Relaxed crystal structures

Cu2MgSiSe4 (Pmn21), relaxed in PBE:
{"group": "Pmn2_1", "cell": {"a": 8.033, "b": 6.848, "c": 6.57}, "sites": [["Cu", "4b", 0.2475, 0.1777, 0], ["Mg", "2a", 0, 0.3471, 0.4887], ["Si", "2a", 0, 0.6761, 0.9912], ["Se", "2a", 0, 0.3525, 0.8872], ["Se", "2a", 0, 0.6973, 0.3448], ["Se", "4b", 0.2317, 0.8414, 0.868]]}

Cu3TaSe4 (P-43m), relaxed in PBE:
{"group": "P-43m", "cell": {"a": 5.731}, "sites": [["Ta", "1a", 0, 0, 0], ["Cu", "3d", 0.5, 0, 0], ["Se", "4e", 0.2477, 0.2477, 0.2477]]}

Cu3TaSe2S2 (Cmm2), relaxed in PBE:
{"group": "Cmm2", "cell": {"a": 7.836, "b": 8.12, "c": 5.637}, "sites": [["Ta", "2a", 0, 0, 0], ["Cu", "2a", 0, 0, 0.5044], ["Cu", "4c", 0.25, 0.25, 0.9867], ["Se", "4d", 0.2576, 0, 0.2472], ["S", "4e", 0, 0.2317, 0.7585]]}

Cu4TiSe4 (P-43m), relaxed in PBE:
{"group": "P-43m", "cell": {"a": 5.663}, "sites": [["Ti", "1a", 0, 0, 0], ["Cu", "3d", 0.5, 0, 0], ["Cu", "1b", 0.5, 0.5, 0.5], ["Se", "4e", 0.2495, 0.2495, 0.2495]]}

LiCu3HfSe4 (P-43m), relaxed in PBE:
{"group": "P-43m", "cell": {"a": 5.846}, "sites": [["Hf", "1a", 0, 0, 0], ["Cu", "3d", 0.5, 0, 0], ["Li", "1b", 0.5, 0.5, 0.5], ["Se", "4e", 0.2482, 0.2482, 0.2482]]}

CsCu3Se2 (P-3m1), relaxed in PBE:
{"group": "P-3m1", "cell": {"a": 5.45, "c": 7.227}, "sites": [["Cs", "1b", 0, 0, 0.5], ["Cu", "3e", 0.5, 0, 0], ["Se", "2d", "1/3", "2/3", 0.2335]]}

CsCuSe (Cmcm), relaxed in PBE:
{"group": "Cmcm", "cell": {"a": 7.259, "b": 12.551, "c": 5.676}, "sites": [["Cu", "4a", 0, 0, 0], ["Se", "4c", 0, 0.1423, 0.25], ["Cs", "4c", 0, 0.685, 0.25]]}

CsCu2AuSe2 (C2/m), relaxed in PBE:
{"group": "C2/m", "cell": {"a": 10.11, "b": 5.471, "c": 6.967, "beta": 89.72}, "sites": [["Au", "2a", 0, 0, 0], ["Cu", "4e", 0.25, 0.25, 0], ["Cs", "2d", 0, 0.5, 0.5], ["Se", "4i", 0.1778, 0, 0.246]]}

CsAgCu2Se2 (C2/m), relaxed in PBE:
{"group": "C2/m", "cell": {"a": 10.055, "b": 5.465, "c": 7.128, "beta": 88.23}, "sites": [["Ag", "2a", 0, 0, 0], ["Cu", "4e", 0.25, 0.25, 0], ["Cs", "2d", 0, 0.5, 0.5], ["Se", "4i", 0.1802, 0, 0.243]]}

Cs2Cu2TiSe4 (P42/mcm), relaxed in PBE:
{"group": "P4_2/mcm", "cell": {"a": 5.918, "c": 14.572}, "sites": [["Ti", "2b", 0, 0, 0.25], ["Cu", "4e", 0, 0.5, 0.25], ["Se", "8o", 0.2396, 0.2396, 0.1572], ["Cs", "4j", 0.2574, 0.2574, 0.5]]}

Li2Cu2HfSe4 (P-42m), relaxed in PBE:
{"group": "P-42m", "cell": {"a": 5.894, "c": 6.028}, "sites": [["Hf", "1a", 0, 0, 0], ["Cu", "2e", 0.5, 0, 0], ["Li", "2f", 0.5, 0, 0.5], ["Se", "4n", 0.254, 0.254, 0.23]]}

Li2Cu2HfSe4 (Pban), relaxed in PBE:
{"group": "Pban", "origin": 1, "cell": {"a": 6.068, "b": 11.548, "c": 5.831}, "sites": [["Hf", "2a", 0, 0, 0], ["Cu", "2b", 0.5, 0, 0], ["Cu", "2d", 0, 0, 0.5], ["Li", "4j", 0, 0.2558, 0.5], ["Se", "8m", 0.2498, 0.1193, 0.2506]]}

CsAgCu2Se2 (P-31m), relaxed in PBE:
{"group": "P-31m", "cell": {"a": 9.812, "c": 7.127}, "sites": [["Cs", "1b", 0, 0, 0.5], ["Cs", "2d", "1/3", "2/3", 0.5], ["Ag", "3f", 0.5, 0, 0], ["Cu", "6i", 0.1574, 0.8426, 0], ["Se", "6k", 0.3142, 0, 0.2414]]}
